Relaxed structures: R-3m MgB9N(0001) on R-3c IrF3(01-12)

2 cells of MgB9N(0001) on 2 of IrF3(01-12), with [1-210] along [01-1-1]; the film is strained by +3.1% and −2.5% in the plane and +0.0% along its normal. The learned potential PET-MAD placed the film on the substrate, for up to three pairs of terminations. DFT then relaxed up to 6 Å on each side of the interface, with the rest of the substrate held and the rest of the film rigid, and the same atoms of each slab alone.

The strained slab of R-3m MgB9N(0001) alone (108 B, 12 Mg and 12 N atoms), relaxed in r2SCAN+rVV10:
132
Lattice="0 5.3411 0 -9.7763 0 0 0 0 32" pbc="T T F"
B -6.756 3.523 6.611
Mg -7.739 0.853 6.72
Mg -1.673 3.523 6.728
B -0.257 0.056 6.792
B -1.679 0.852 6.804
B -0.257 1.649 6.793
B -5.567 2.618 7.022
B -5.567 4.428 7.022
B -2.995 0.852 7.89
B -4.545 1.744 7.975
B -9.368 2.644 7.985
B -7.82 3.523 8.035
B -9.368 4.402 7.985
B -4.545 5.302 7.976
N -2.316 3.523 8.719
N -7.224 0.853 8.753
B -5.721 0.853 9.043
B -3.143 2.291 8.992
B -3.143 4.754 8.993
B -8.017 2.092 9.067
B -0.812 3.523 9.067
B -8.018 4.955 9.067
B -2.3 0.852 9.614
B -9.748 2.089 9.676
B -4.856 2.288 9.681
B -7.176 3.523 9.701
B -4.857 4.758 9.682
B -9.748 4.958 9.676
N -0.79 0.853 9.989
N -5.664 3.523 10.023
B -5.022 0.853 10.717
B -3.472 1.731 10.68
B -8.374 2.646 10.715
B -0.136 3.523 10.727
B -8.374 4.401 10.714
B -3.473 5.316 10.681
B -7.738 1.71 11.948
B -2.842 2.665 11.944
B -2.85 4.38 11.948
B -7.73 5.336 11.944
B -6.202 0.851 11.964
B -1.314 3.522 11.964
Mg -0.741 0.85 12.095
Mg -5.629 3.52 12.095
Mg -3.944 0.854 13.252
Mg -8.832 3.524 13.252
B -8.261 0.856 13.388
B -6.734 1.707 13.402
B -1.845 2.66 13.399
B -3.373 3.527 13.388
B -1.845 4.378 13.402
B -6.733 5.33 13.399
B -9.449 0.852 14.635
B -4.56 3.523 14.635
B -1.227 1.728 14.655
B -6.115 2.642 14.658
B -6.115 4.399 14.655
B -1.227 5.312 14.658
N -3.932 0.854 15.339
N -8.82 3.525 15.339
B -2.429 0.848 15.682
B -4.737 2.093 15.678
B -9.621 2.285 15.676
B -7.318 3.518 15.682
B -9.625 4.764 15.678
B -4.733 4.955 15.676
B -8.779 0.855 16.32
B -6.475 2.089 16.326
B -1.582 2.28 16.323
B -3.89 3.526 16.32
B -1.587 4.76 16.326
B -6.47 4.951 16.323
N -7.276 0.85 16.662
N -2.388 3.52 16.662
B -0.203 1.732 17.344
B -5.094 2.644 17.346
B -5.091 4.402 17.344
B -0.206 5.314 17.346
B -1.757 0.853 17.369
B -6.646 3.524 17.369
B -2.943 0.851 18.618
B -4.48 1.71 18.602
B -9.359 2.665 18.598
B -7.831 3.522 18.618
B -9.368 4.38 18.602
B -4.471 5.336 18.598
Mg -7.258 0.85 18.749
Mg -2.37 3.52 18.749
Mg -0.685 0.854 19.906
Mg -5.573 3.524 19.906
B -5.003 0.856 20.042
B -0.114 3.527 20.042
B -3.475 1.707 20.055
B -8.362 2.66 20.053
B -8.363 4.378 20.055
B -3.474 5.33 20.053
B -6.185 0.852 21.275
B -7.73 1.729 21.305
B -2.84 2.64 21.306
B -1.297 3.522 21.275
B -2.842 4.4 21.305
B -7.728 5.311 21.306
N -0.646 0.849 21.997
N -5.534 3.52 21.997
B -1.456 2.086 22.339
B -6.346 2.284 22.339
B -6.344 4.757 22.339
B -1.458 4.954 22.339
B -8.916 0.848 22.355
B -4.028 3.519 22.355
B -5.501 0.85 22.93
B -0.613 3.52 22.93
B -3.182 2.093 22.976
B -8.072 2.275 22.976
B -8.071 4.763 22.976
B -3.184 4.946 22.976
N -3.994 0.849 23.235
N -8.882 3.519 23.235
B -6.697 1.722 24.041
B -1.81 2.648 24.041
B -1.808 4.393 24.041
B -6.699 5.318 24.041
B -8.216 0.849 24.056
B -3.328 3.52 24.056
B -1.1 0.061 25.165
B -9.473 0.85 25.191
B -1.103 1.636 25.166
B -5.988 2.732 25.165
B -4.584 3.521 25.191
B -5.991 4.307 25.166
Mg -4.445 0.844 25.253
Mg -9.334 3.515 25.253
